Relaxed structures from a DFT study of an O vacancy near the interface of amorphous Al2O3 on amorphous SiO2

They can include metastable forms and reference structures, such as a clean host or a free molecule. Learned potentials proposed many of the starting structures, and made any amorphous part.

A periodic cell (Al52O147Si35, charge +1, net moment 1 μB), relaxed in r2SCAN:
234
Lattice="11 0 0 0 11 0 0 0 24.3453" pbc="T T T"
Al 2.415 8.371 0.036
Al 5.38 0.992 0.141
Al 2.541 2.915 0.143
O 2.897 6.337 0.195
Si 7.147 7.414 0.264
O 1.095 1.952 0.374
Si 8.936 5.153 0.409
O 4.221 8.676 0.372
O 4.107 2.157 0.531
Al 6.037 4.812 0.582
O 2.414 10.271 0.583
Al 0.923 0.206 0.719
Al 10.562 2.81 0.83
O 7.691 4.345 1.147
O 9.485 1.539 1.162
O 6.088 6.537 1.192
Al 9.872 7.763 1.226
O 8.105 8.29 1.29
Al 3.861 10.004 1.595
O 9.587 6.033 1.65
O 1.859 7.971 1.686
O 5.166 0.179 1.754
O 2.68 3.731 1.771
Al 2.408 6.295 1.933
O 5.48 4.106 2.085
Al 4.207 2.955 2.189
O 10.966 3.544 2.394
Al 8.54 1.255 2.535
O 0.667 10.853 2.473
O 10.504 8.552 2.606
O 7.522 10.833 2.776
Al 5.455 6.759 2.921
Al 7.426 9.093 2.854
Al 1.282 9.178 2.857
Al 7.168 4.096 2.991
Al 10.356 5.144 2.996
O 1.222 5.54 3.004
O 5.829 8.444 3.004
O 7.132 2.261 3.114
Al 1.559 3.687 3.201
O 3.71 6.429 3.184
O 3.106 9.848 3.175
Al 5.969 0.854 3.263
O 4.474 1.988 3.641
O 8.801 4.347 3.693
Al 0.379 0.879 3.864
O 9.645 1.318 3.938
O 1.713 1.995 3.89
O 6.403 5.604 3.944
O 8.388 8.526 4.203
O 10.135 6.287 4.317
Al 10.211 8.014 4.323
O 2.816 4.064 4.439
O 1.007 8.518 4.488
Al 3.922 10.235 4.675
O 5.624 10.806 4.709
Al 3.031 5.762 4.777
Al 3.213 2.334 4.984
Al 9.431 2.374 5.346
Al 9.146 5.165 5.334
O 10.889 3.33 5.372
O 0.364 10.889 5.393
O 3.092 0.52 5.593
O 3.567 8.769 5.622
O 4.407 5.75 5.839
Al 6.232 5.932 5.76
Al 7.919 8.178 5.895
O 8.038 6.368 6.034
Al 1.865 8.31 5.964
O 8.377 3.612 6.05
O 1.981 6.573 6.146
O 6.134 7.715 6.208
O 9.909 8.416 6.153
Al 6.458 0.01 6.3
Al 9.866 10.401 6.336
O 8.006 10.001 6.537
Al 1.686 0.155 6.556
O 9.57 1.192 6.649
O 6.584 1.625 6.724
O 3.546 2.954 6.686
O 10.304 5.442 6.724
Al 4.704 8.448 6.913
Al 0.003 3.892 7.004
O 6.097 4.584 7.013
Al 7.119 3.168 7.166
Al 4.329 4.555 7.266
O 1.673 9.519 7.332
O 5.54 9.953 7.296
Al 9.785 6.827 7.642
O 1.291 1.436 7.678
O 1.555 4.214 7.682
Al 1.817 5.933 7.873
O 10.1 10.452 8.157
Al 10.528 1.285 8.288
Al 2.535 2.796 8.257
O 10.118 3.072 8.346
O 8.598 8.067 8.337
O 3.53 5.865 8.351
Al 8.511 9.803 8.423
O 0.418 6.965 8.46
O 3.925 8.712 8.537
O 8.734 5.699 8.793
O 7.359 3.324 8.964
O 4.235 3.599 8.975
Al 2.36 9.374 9.016
Al 5.559 9.561 9.049
Al 8.992 4.026 9.341
Al 7.683 6.991 9.402
O 7.213 10.335 9.378
O 6.147 7.892 9.627
O 4.965 0.107 9.729
Al 5.815 3.654 9.83
O 1.881 2.705 9.93
O 2.369 10.836 9.986
O 10.802 0.962 10.126
Al 3.677 5.319 10.145
O 1.693 5.449 10.146
Al 0.623 6.885 10.244
O 1.845 8.204 10.306
O 5.577 5.282 10.405
Al 6.567 0.651 10.521
Al 1.542 1.223 10.824
O 8.23 1.202 10.813
O 9.797 4.133 10.885
Si 9.575 0.377 11.108
O 5.883 2.402 11.094
O 7.727 6.735 11.129
O 3.951 6.85 11.141
O 10.234 7.372 11.12
Al 3.956 10.816 11.143
Al 5.809 6.953 11.244
Al 1.446 3.943 11.256
Si 2.876 7.966 11.626
O 3.262 4.142 11.663
O 3.645 9.3 11.89
O 5.75 10.918 11.952
O 3.03 0.979 12.082
Si 9.005 7.093 12.119
O 0.863 2.331 12.172
O 7.571 3.986 12.193
Si 9.157 4.288 12.375
O 10.083 0.584 12.638
Si 6.406 2.978 12.588
O 0.846 4.944 12.585
O 1.904 7.367 12.746
O 5.984 7.764 12.797
O 9.249 5.768 13.002
O 8.542 8.3 13.081
Si 10.699 1.956 13.285
O 5.268 3.88 13.299
Si 3.657 4.035 13.262
O 9.675 3.175 13.392
Si 6.055 0.262 13.511
O 6.839 1.7 13.483
Si 1.578 5.974 13.56
Si 3.194 1.121 13.721
Si 7.057 8.428 13.796
O 3.058 2.709 13.995
O 3.027 5.327 14.012
O 6.857 10.03 14.121
O 4.622 0.54 14.195
O 2.099 0.211 14.459
O 0.059 1.66 14.817
O 0.621 6.401 14.761
O 7.072 7.73 15.249
Si 1.011 0.617 15.598
Si 10.956 6.521 16.214
O 0.233 10.346 16.162
O 10.305 7.987 16.449
O 9.787 5.422 16.454
O 1.766 1.351 16.792
Si 6.873 7.846 16.849
O 5.392 7.307 17.214
O 1.141 6.303 17.276
Si 10.67 9.323 17.282
O 7.095 9.421 17.298
O 8.15 1.186 17.619
O 1.726 3.772 17.649
O 7.787 6.723 17.569
Si 8.832 5.516 17.772
O 3.211 8.351 17.924
O 8.185 4.014 17.978
Si 1.857 2.246 18.113
O 9.44 9.976 18.077
Si 7.958 10.588 18.09
Si 1.869 5.26 18.25
O 3.424 5.714 18.271
Si 4.224 7.134 18.285
O 0.707 8.956 18.45
Si 8.004 2.518 18.609
O 3.295 1.995 18.817
O 9.751 6.069 18.995
Si 2.2 8.997 19
O 0.738 1.769 19.207
O 6.518 2.284 19.25
O 2.588 10.522 19.26
O 7.271 10.759 19.562
O 1.122 5.235 19.698
O 4.74 7.281 19.834
Si 3.32 0.793 19.907
O 9.049 2.42 19.87
O 4.818 0.401 20.227
Si 6.324 0.944 20.164
Si 10.681 5.734 20.279
O 2.353 8.114 20.353
Si 0.798 1.411 20.805
O 9.739 4.699 21.079
Si 3.689 7.519 21.053
O 2.387 1.254 21.177
Si 9.575 3.132 21.242
O 10.989 0.095 21.253
O 0.008 6.827 21.389
O 0.06 2.59 21.623
O 6.621 1.32 21.681
O 3.401 6.189 21.913
O 4.328 8.613 22.06
O 9.931 8.972 22.121
O 8.543 2.858 22.455
Si 10.129 10.515 22.514
Si 0.026 7.872 22.603
O 8.704 0.242 22.716
Si 7.725 1.512 22.827
O 1.537 8.35 22.923
O 2.519 4.064 23.246
Si 3.456 5.362 23.294
Si 5.075 9.138 23.356
O 5.122 10.711 23.393
O 6.501 8.377 23.53
O 4.985 4.907 23.611
O 8.021 6.229 23.894
O 10.866 10.525 23.936
O 10.497 7.362 24.05
O 6.912 1.714 24.21
O 10.049 4.179 24.215

A periodic cell (Al52O147Si35), relaxed in r2SCAN:
234
Lattice="11 0 0 0 11 0 0 0 24.3453" pbc="T T T"
Al 2.391 8.403 0.041
Al 5.354 0.993 0.132
Al 2.501 2.905 0.143
O 2.878 6.333 0.196
Si 7.134 7.412 0.243
O 1.05 1.944 0.37
Si 8.902 5.145 0.409
O 4.198 8.69 0.353
O 4.076 2.155 0.511
Al 6 4.81 0.582
O 2.394 10.285 0.598
Al 0.89 0.205 0.759
Al 10.519 2.799 0.845
O 7.652 4.342 1.137
O 9.443 1.527 1.178
O 6.071 6.539 1.172
Al 9.858 7.753 1.231
O 8.099 8.305 1.243
O 9.55 6.03 1.644
Al 3.848 9.993 1.614
O 5.144 0.183 1.738
O 1.869 7.989 1.692
O 2.635 3.699 1.769
Al 2.385 6.306 1.932
O 5.437 4.104 2.074
Al 4.17 2.946 2.183
O 10.918 3.537 2.398
O 0.628 10.85 2.506
Al 8.512 1.267 2.572
O 10.525 8.519 2.603
Al 7.417 9.093 2.823
O 7.5 10.835 2.783
Al 5.434 6.776 2.909
O 5.803 8.466 2.94
Al 1.264 9.176 2.88
Al 7.132 4.109 2.999
Al 10.317 5.139 2.996
O 1.188 5.532 2.953
O 7.087 2.27 3.101
Al 1.514 3.679 3.202
O 3.688 6.433 3.18
O 3.074 9.855 3.183
Al 5.931 0.858 3.262
O 4.418 1.984 3.631
O 8.757 4.383 3.691
Al 0.324 0.859 3.922
O 1.654 1.99 3.902
O 6.364 5.612 3.919
O 9.61 1.36 3.968
O 8.394 8.385 4.08
O 10.17 6.263 4.329
Al 10.2 7.989 4.337
O 2.768 4.064 4.433
O 0.983 8.54 4.523
Al 3.87 10.274 4.688
O 5.554 10.826 4.684
Al 3.031 5.751 4.779
Al 3.161 2.332 4.991
Al 9.421 2.379 5.409
O 10.872 3.352 5.397
Al 9.137 5.192 5.356
O 0.249 10.883 5.455
O 3 0.524 5.599
O 3.571 8.798 5.629
O 4.408 5.708 5.82
Al 6.221 5.939 5.752
Al 7.882 8.212 5.784
O 7.994 6.389 5.993
Al 1.884 8.322 5.977
O 8.382 3.648 6.065
O 2 6.583 6.132
O 6.104 7.734 6.148
O 7.98 10.037 6.097
Al 6.511 0.026 6.226
O 9.829 8.337 6.201
Al 9.694 10.417 6.458
Al 1.598 0.143 6.584
O 6.563 1.664 6.612
O 9.506 1.234 6.735
O 3.544 2.956 6.68
O 10.303 5.504 6.739
Al 4.741 8.524 6.908
Al 0.001 3.954 7.015
O 6.107 4.595 7.014
Al 7.115 3.168 7.154
Al 4.348 4.548 7.267
O 5.629 9.988 7.281
O 1.697 9.508 7.354
Al 9.843 6.947 7.635
O 1.286 1.465 7.682
O 1.572 4.239 7.675
Al 1.861 5.95 7.86
Al 2.534 2.803 8.241
O 10.152 10.482 8.188
Al 10.528 1.328 8.315
O 3.565 5.877 8.345
O 10.143 3.129 8.353
O 0.487 6.979 8.469
O 4.006 8.748 8.537
O 8.858 8.161 8.634
O 8.714 5.721 8.734
O 7.369 3.305 8.955
O 4.265 3.61 8.97
Al 2.438 9.386 9.015
Al 5.73 9.598 9.022
Al 8.988 4.066 9.314
Al 7.777 7.029 9.424
Al 9.022 9.769 9.36
O 7.345 10.339 9.403
O 6.227 7.895 9.62
O 5.07 0.116 9.721
Al 5.839 3.644 9.836
O 1.944 2.73 9.93
O 2.438 10.86 9.967
O 10.853 1.061 10.132
Al 3.722 5.328 10.138
O 1.753 5.456 10.166
Al 0.684 6.887 10.251
O 1.899 8.22 10.313
O 5.613 5.276 10.415
Al 6.676 0.648 10.533
Al 1.581 1.239 10.8
O 8.294 1.253 10.937
O 9.781 4.186 10.865
Si 9.63 0.326 11.077
O 5.912 2.409 11.115
O 7.793 6.726 11.15
O 4.006 6.867 11.127
Al 4.033 10.832 11.115
Al 5.864 6.951 11.222
O 10.317 7.346 11.182
Al 1.511 3.948 11.265
Si 2.937 7.984 11.626
O 3.314 4.149 11.685
O 3.694 9.325 11.886
O 5.809 10.923 11.956
O 3.092 0.983 12.072
O 0.933 2.344 12.174
O 7.581 4.008 12.234
Si 9.065 7.061 12.153
Si 9.173 4.27 12.365
O 10.213 0.509 12.602
Si 6.434 2.974 12.604
O 0.893 4.95 12.589
O 1.987 7.372 12.763
O 6.028 7.771 12.778
O 9.295 5.734 13.039
O 8.594 8.266 13.12
Si 10.746 1.917 13.238
O 9.7 3.118 13.334
O 5.303 3.872 13.338
Si 3.696 4.025 13.282
Si 6.098 0.258 13.513
O 6.861 1.705 13.52
Si 1.63 5.978 13.559
Si 3.241 1.107 13.707
Si 7.093 8.422 13.789
O 3.101 2.691 14.009
O 3.06 5.311 14.042
O 6.906 10.024 14.125
O 4.659 0.512 14.201
O 2.14 0.201 14.452
O 0.086 1.651 14.788
O 0.664 6.411 14.758
O 7.063 7.719 15.245
Si 1.035 0.61 15.566
O 0.257 10.335 16.132
Si 10.976 6.517 16.197
O 9.804 5.42 16.441
O 10.316 7.979 16.435
O 1.765 1.339 16.785
Si 6.875 7.836 16.841
O 5.402 7.289 17.229
O 1.143 6.296 17.281
Si 10.682 9.323 17.252
O 7.096 9.413 17.291
O 8.156 1.185 17.598
O 7.801 6.721 17.56
O 1.704 3.757 17.662
Si 8.847 5.514 17.756
O 3.211 8.329 17.916
O 8.196 4.012 17.959
O 9.449 9.979 18.042
Si 1.847 2.226 18.107
Si 7.965 10.585 18.066
Si 1.864 5.248 18.252
O 3.424 5.692 18.269
Si 4.223 7.114 18.287
O 0.709 8.961 18.431
Si 8.012 2.515 18.588
O 3.288 1.987 18.811
O 9.759 6.062 18.988
Si 2.2 8.984 18.986
O 0.736 1.729 19.203
O 6.524 2.282 19.226
O 2.604 10.505 19.249
O 7.282 10.758 19.539
O 1.125 5.234 19.705
O 4.725 7.264 19.84
Si 3.323 0.782 19.896
O 9.055 2.418 19.851
Si 6.333 0.941 20.141
O 4.827 0.399 20.202
Si 10.681 5.731 20.28
O 2.336 8.101 20.339
Si 0.799 1.393 20.806
O 9.735 4.693 21.072
Si 3.668 7.513 21.055
O 2.39 1.234 21.169
Si 9.578 3.124 21.229
O 10.987 0.09 21.283
O 10.997 6.826 21.391
O 0.068 2.592 21.6
O 6.63 1.315 21.654
O 3.374 6.187 21.916
O 4.306 8.622 22.043
O 9.92 8.966 22.133
O 8.548 2.841 22.438
Si 10.118 10.506 22.54
Si 0.02 7.867 22.611
O 8.692 0.232 22.728
Si 7.714 1.507 22.82
O 1.531 8.359 22.914
O 2.49 4.06 23.246
Si 3.429 5.357 23.3
Si 5.057 9.142 23.342
O 5.122 10.714 23.368
O 6.474 8.363 23.503
O 4.961 4.902 23.598
O 8.011 6.227 23.875
O 10.847 10.506 23.965
O 10.508 7.354 24.058
O 6.879 1.725 24.183
O 10.011 4.164 24.216

A periodic cell (Al52O147Si35, charge +1, net moment 1 μB), relaxed in r2SCAN:
234
Lattice="11 0 0 0 11 0 0 0 24.3453" pbc="T T T"
Al 2.406 8.384 0.029
Al 5.372 0.991 0.128
Al 2.523 2.904 0.133
O 2.894 6.332 0.184
Si 7.149 7.406 0.237
O 4.212 8.686 0.349
O 1.073 1.945 0.374
Si 8.926 5.143 0.406
O 4.095 2.153 0.512
Al 6.028 4.805 0.576
O 2.397 10.276 0.593
Al 0.899 0.204 0.746
Al 10.543 2.8 0.841
O 7.679 4.338 1.143
O 9.471 1.527 1.182
O 6.092 6.534 1.174
Al 9.876 7.751 1.211
O 8.115 8.299 1.239
O 9.569 6.029 1.647
Al 3.854 9.998 1.593
O 5.156 0.18 1.739
O 1.882 7.977 1.686
O 2.662 3.712 1.762
Al 2.406 6.296 1.919
O 5.463 4.104 2.077
Al 4.194 2.947 2.174
O 10.94 3.54 2.401
O 0.64 10.851 2.5
Al 8.526 1.257 2.56
O 10.536 8.518 2.588
Al 7.435 9.086 2.809
O 7.512 10.828 2.782
Al 5.457 6.766 2.904
Al 1.279 9.176 2.856
Al 7.154 4.099 2.992
Al 10.341 5.142 2.993
O 1.216 5.536 2.973
O 5.829 8.453 2.963
O 7.108 2.262 3.111
Al 1.541 3.678 3.189
O 3.711 6.427 3.171
O 3.09 9.853 3.171
Al 5.948 0.852 3.254
O 4.438 1.985 3.63
O 8.78 4.367 3.702
Al 0.339 0.866 3.905
O 1.675 1.989 3.894
O 6.39 5.608 3.933
O 9.616 1.341 3.969
O 8.413 8.402 4.087
O 10.171 6.266 4.329
Al 10.216 7.992 4.313
O 2.786 4.061 4.435
O 0.991 8.551 4.508
Al 3.884 10.278 4.667
O 5.571 10.827 4.694
Al 3.035 5.755 4.755
Al 3.179 2.336 4.981
Al 9.132 5.19 5.343
Al 9.421 2.371 5.395
O 10.893 3.301 5.416
O 0.27 10.888 5.451
O 3.027 0.53 5.597
O 3.574 8.815 5.632
O 4.404 5.72 5.822
Al 6.222 5.942 5.751
Al 7.886 8.217 5.777
O 8.015 6.397 6.027
Al 1.885 8.33 5.961
O 8.387 3.639 6.075
O 1.997 6.59 6.117
O 6.111 7.736 6.142
O 7.991 10.033 6.139
Al 6.513 0.023 6.234
O 9.853 8.352 6.198
Al 9.724 10.402 6.417
Al 1.625 0.151 6.566
O 9.516 1.214 6.727
O 6.567 1.649 6.668
O 3.538 2.96 6.687
O 10.307 5.479 6.725
Al 4.748 8.528 6.896
Al 10.998 3.932 7.014
O 6.1 4.601 7.027
Al 7.109 3.172 7.157
Al 4.334 4.558 7.258
O 1.686 9.518 7.349
O 5.661 9.974 7.311
Al 9.818 6.921 7.593
O 1.287 1.446 7.697
O 1.557 4.237 7.69
Al 1.837 5.955 7.827
Al 2.531 2.81 8.246
O 10.126 10.48 8.208
Al 10.53 1.33 8.274
O 3.535 5.875 8.347
O 10.142 3.108 8.37
O 0.457 6.979 8.45
O 3.994 8.754 8.529
O 8.777 8.131 8.57
O 8.718 5.707 8.736
O 7.362 3.307 8.965
O 4.241 3.611 8.982
Al 2.425 9.389 9.004
Al 5.679 9.568 9.042
Al 8.903 9.744 9.178
Al 8.984 4.058 9.318
Al 7.725 6.984 9.402
O 7.314 10.316 9.504
O 6.196 7.881 9.618
O 5.035 0.097 9.737
Al 5.823 3.653 9.829
O 1.905 2.722 9.937
O 2.42 10.851 9.987
O 10.841 1.002 10.143
Al 3.694 5.328 10.134
O 1.715 5.462 10.184
Al 0.657 6.901 10.229
O 1.882 8.223 10.293
O 5.597 5.279 10.414
Al 6.591 0.665 10.557
Al 1.619 1.239 10.834
O 8.253 1.252 10.877
O 9.768 4.149 10.877
Si 9.631 0.52 11.14
O 5.91 2.416 11.115
O 7.767 6.721 11.133
O 3.981 6.862 11.129
O 10.271 7.414 11.123
Al 4.005 10.807 11.145
Al 5.839 6.949 11.233
Al 1.483 3.958 11.265
Si 2.901 7.97 11.62
O 3.289 4.146 11.678
O 3.658 9.307 11.911
O 5.768 10.932 11.981
O 3.082 0.986 12.085
Si 9.039 7.096 12.12
O 0.9 2.321 12.184
O 7.577 4.013 12.253
Si 9.168 4.296 12.38
Si 6.417 2.991 12.617
O 0.86 4.917 12.612
O 10.133 0.568 12.661
O 1.917 7.352 12.721
O 6.014 7.776 12.78
O 9.298 5.776 13.007
O 8.567 8.315 13.067
Si 10.749 1.967 13.31
O 5.276 3.88 13.334
Si 3.668 4.041 13.279
O 9.696 3.159 13.371
Si 6.072 0.271 13.54
O 6.856 1.708 13.506
Si 1.59 5.974 13.561
Si 3.218 1.125 13.729
Si 7.08 8.432 13.791
O 3.065 2.711 14.005
O 3.038 5.334 14.026
O 6.883 10.033 14.13
O 4.64 0.546 14.227
O 2.108 0.214 14.448
O 0.084 1.671 14.841
O 0.632 6.421 14.753
O 7.092 7.724 15.238
Si 1.036 0.61 15.608
Si 10.965 6.518 16.208
O 0.244 10.34 16.15
O 9.795 5.417 16.436
O 10.312 7.982 16.446
O 1.797 1.33 16.803
Si 6.885 7.837 16.841
O 5.404 7.299 17.201
O 1.149 6.286 17.265
Si 10.681 9.318 17.277
O 7.109 9.412 17.288
O 8.162 1.178 17.608
O 7.798 6.713 17.559
O 1.727 3.753 17.654
Si 8.843 5.504 17.759
O 3.221 8.339 17.91
O 8.195 4.003 17.96
Si 1.868 2.229 18.126
O 9.453 9.973 18.071
Si 7.969 10.581 18.083
Si 1.878 5.247 18.244
O 3.434 5.7 18.253
Si 4.234 7.122 18.273
O 0.721 8.953 18.438
Si 8.013 2.51 18.599
O 3.304 1.99 18.835
O 9.764 6.053 18.981
Si 2.214 8.986 18.99
O 0.746 1.736 19.211
O 6.526 2.274 19.234
O 2.607 10.509 19.254
O 7.281 10.751 19.552
O 1.136 5.232 19.693
O 4.746 7.266 19.823
Si 3.33 0.778 19.915
O 9.058 2.418 19.86
O 4.831 0.389 20.225
Si 6.334 0.937 20.155
Si 10.692 5.728 20.272
O 2.358 8.096 20.337
Si 0.804 1.388 20.814
Si 3.694 7.508 21.043
O 9.753 4.692 21.074
O 2.393 1.228 21.185
Si 9.585 3.126 21.235
O 10.993 0.08 21.279
O 0.01 6.834 21.37
O 0.07 2.581 21.613
O 6.634 1.321 21.667
O 3.405 6.182 21.905
O 4.324 8.617 22.037
O 9.92 8.96 22.138
O 8.553 2.851 22.447
Si 10.122 10.502 22.537
Si 0.028 7.862 22.599
O 8.702 0.238 22.726
Si 7.726 1.512 22.824
O 1.536 8.357 22.91
O 2.51 4.058 23.237
Si 3.452 5.353 23.288
Si 5.071 9.138 23.337
O 5.132 10.71 23.372
O 6.489 8.36 23.501
O 4.98 4.896 23.602
O 8.023 6.216 23.875
O 10.519 7.33 24.043
O 10.848 10.502 23.965
O 6.9 1.723 24.197
O 10.038 4.166 24.217

A periodic cell (Al52O147Si35, charge +2), relaxed in r2SCAN:
234
Lattice="11 0 0 0 11 0 0 0 24.3453" pbc="T T T"
Al 2.424 8.35 0.027
Al 5.39 0.988 0.134
Al 2.553 2.905 0.14
O 2.909 6.321 0.181
Si 7.173 7.411 0.266
O 1.108 1.946 0.386
Si 8.965 5.15 0.414
O 4.228 8.664 0.369
O 4.112 2.144 0.539
Al 6.067 4.801 0.577
O 2.408 10.252 0.588
Al 0.922 0.199 0.716
Al 10.58 2.811 0.834
O 9.509 1.54 1.18
O 7.72 4.344 1.162
O 6.105 6.532 1.181
Al 9.903 7.748 1.215
O 8.136 8.275 1.3
Al 3.868 10.005 1.575
O 9.619 6.022 1.665
O 1.862 7.946 1.679
O 5.184 0.17 1.752
O 2.692 3.738 1.771
Al 2.425 6.274 1.915
O 5.505 4.091 2.079
Al 4.223 2.953 2.185
O 10.989 3.563 2.397
Al 8.556 1.256 2.544
O 0.676 10.849 2.477
O 10.521 8.542 2.599
Al 1.298 9.172 2.836
O 7.542 10.832 2.786
Al 5.473 6.761 2.895
Al 7.464 9.091 2.852
Al 7.185 4.092 2.988
Al 10.371 5.142 3.024
O 5.874 8.435 3.021
O 7.148 2.257 3.132
O 1.269 5.548 3.068
Al 1.581 3.683 3.206
O 3.733 6.431 3.152
O 3.122 9.843 3.165
Al 5.985 0.847 3.255
O 4.48 1.978 3.64
O 8.815 4.331 3.728
Al 0.386 0.87 3.865
O 1.707 2 3.92
O 6.413 5.604 3.926
O 9.662 1.331 3.951
O 8.431 8.564 4.228
O 10.137 6.295 4.336
Al 10.232 8.021 4.318
O 2.85 4.056 4.439
O 1.01 8.549 4.485
Al 3.005 5.773 4.717
Al 3.928 10.254 4.66
O 5.634 10.809 4.716
Al 3.228 2.339 4.985
Al 9.442 2.414 5.333
O 10.886 3.391 5.397
Al 9.14 5.184 5.355
O 0.371 10.899 5.414
O 3.11 0.537 5.603
O 3.568 8.806 5.633
Al 6.207 5.954 5.717
O 4.378 5.789 5.807
Al 7.908 8.175 5.889
O 8.009 6.374 6.03
Al 1.872 8.342 5.956
O 8.386 3.624 6.094
O 1.969 6.598 6.118
O 6.125 7.738 6.181
O 9.942 8.397 6.199
Al 6.461 0.01 6.298
Al 9.877 10.42 6.356
Al 1.701 0.184 6.561
O 9.587 1.219 6.645
O 8.026 10.008 6.553
O 3.54 2.976 6.706
O 6.58 1.613 6.767
O 10.281 5.494 6.766
Al 4.709 8.467 6.911
Al 10.992 3.949 7.024
O 6.068 4.598 6.954
Al 7.072 3.184 7.136
Al 4.316 4.592 7.226
O 1.672 9.55 7.34
O 5.584 9.946 7.327
Al 9.883 6.956 7.612
O 1.297 1.463 7.697
O 1.547 4.252 7.714
Al 1.85 5.974 7.826
O 10.081 10.487 8.199
Al 10.523 1.309 8.251
Al 2.534 2.831 8.269
O 3.554 5.911 8.326
O 8.614 8.071 8.341
O 10.11 3.11 8.37
Al 8.49 9.817 8.425
O 0.496 7.027 8.453
O 3.922 8.74 8.542
O 7.282 3.414 8.932
O 8.845 5.708 8.943
O 4.214 3.653 9.005
Al 2.361 9.404 9.015
Al 5.563 9.528 9.067
Al 8.916 4.01 9.298
Al 7.697 6.989 9.385
O 7.225 10.213 9.489
O 6.126 7.833 9.581
O 4.975 0.112 9.727
Al 5.779 3.665 9.87
O 1.919 2.733 9.977
O 2.354 10.864 10.003
O 10.788 1.167 10.116
Al 3.714 5.377 10.118
O 1.742 5.477 10.161
Al 0.678 6.932 10.234
O 1.878 8.248 10.328
O 8.18 1.33 10.352
Al 6.572 0.624 10.491
O 5.596 5.292 10.452
Al 1.563 1.244 10.855
Si 9.542 1.684 11.029
O 9.528 3.486 11.027
O 10.256 7.468 11.042
O 7.732 6.79 11.117
O 3.969 6.885 11.141
O 5.93 2.466 11.177
Al 5.825 6.97 11.244
Al 3.971 10.835 11.153
Al 1.596 3.975 11.274
Si 2.897 7.994 11.649
O 3.332 4.161 11.726
O 3.665 9.33 11.922
Si 9.036 7.164 12.042
O 5.79 10.942 11.953
O 3.051 1.007 12.09
O 0.862 2.305 12.252
O 9.66 1.147 12.532
O 7.565 4.01 12.541
O 0.854 4.954 12.519
Si 9.14 4.247 12.586
Si 6.36 2.978 12.716
O 1.91 7.37 12.745
O 9.377 5.787 12.799
O 6.003 7.765 12.799
O 8.573 8.291 13.085
Si 3.631 4.035 13.348
Si 10.703 2.055 13.422
O 5.231 3.857 13.448
Si 6.067 0.239 13.53
O 6.848 1.676 13.536
Si 1.536 5.983 13.551
Si 3.194 1.11 13.74
O 9.911 3.427 13.702
Si 7.082 8.407 13.808
O 3.008 2.693 14.034
O 2.953 5.316 14.065
O 6.864 10.005 14.131
O 4.628 0.535 14.192
O 2.11 0.17 14.448
O 0.516 6.396 14.7
O 10.96 1.408 14.836
O 7.111 7.694 15.246
Si 1.042 0.496 15.632
Si 10.919 6.475 16.197
O 0.372 10.191 16.227
O 9.753 5.374 16.433
O 10.265 7.928 16.488
O 1.754 1.345 16.763
Si 6.882 7.819 16.849
O 1.155 6.236 17.187
O 5.381 7.32 17.177
Si 10.685 9.235 17.342
O 7.13 9.39 17.289
O 8.153 1.157 17.613
O 1.74 3.737 17.643
O 7.76 6.675 17.575
Si 8.815 5.474 17.77
O 3.19 8.322 17.927
O 8.169 3.976 17.974
Si 1.86 2.212 18.109
O 9.471 9.974 18.077
Si 7.976 10.562 18.093
Si 1.882 5.236 18.212
O 3.435 5.694 18.228
Si 4.227 7.118 18.262
O 0.679 8.829 18.532
Si 7.997 2.482 18.611
O 3.301 1.94 18.795
O 9.756 6.037 18.97
Si 2.192 8.948 19.027
O 0.739 1.736 19.198
O 6.512 2.239 19.247
O 2.551 10.489 19.244
O 7.282 10.722 19.56
O 1.138 5.251 19.659
O 4.763 7.25 19.805
Si 3.317 0.744 19.893
O 9.05 2.393 19.863
O 4.815 0.341 20.208
Si 6.319 0.898 20.16
Si 10.694 5.722 20.256
O 2.393 8.089 20.381
Si 0.801 1.375 20.799
Si 3.738 7.487 21.046
O 9.77 4.674 21.058
O 2.392 1.22 21.163
Si 9.584 3.11 21.23
O 10.999 0.056 21.252
O 0.011 6.821 21.364
O 0.061 2.552 21.617
O 6.613 1.282 21.677
O 3.443 6.157 21.903
O 4.382 8.575 22.055
O 9.923 8.947 22.141
O 8.538 2.852 22.436
Si 10.13 10.494 22.516
Si 0.032 7.848 22.594
O 8.713 0.237 22.71
Si 7.727 1.502 22.811
O 1.538 8.337 22.919
O 2.534 4.047 23.239
Si 3.479 5.338 23.286
Si 5.093 9.127 23.357
O 5.104 10.702 23.398
O 5.003 4.88 23.618
O 6.532 8.396 23.55
O 8.041 6.221 23.901
O 10.86 10.511 23.945
O 10.515 7.316 24.041
O 6.92 1.709 24.201
O 10.066 4.17 24.211
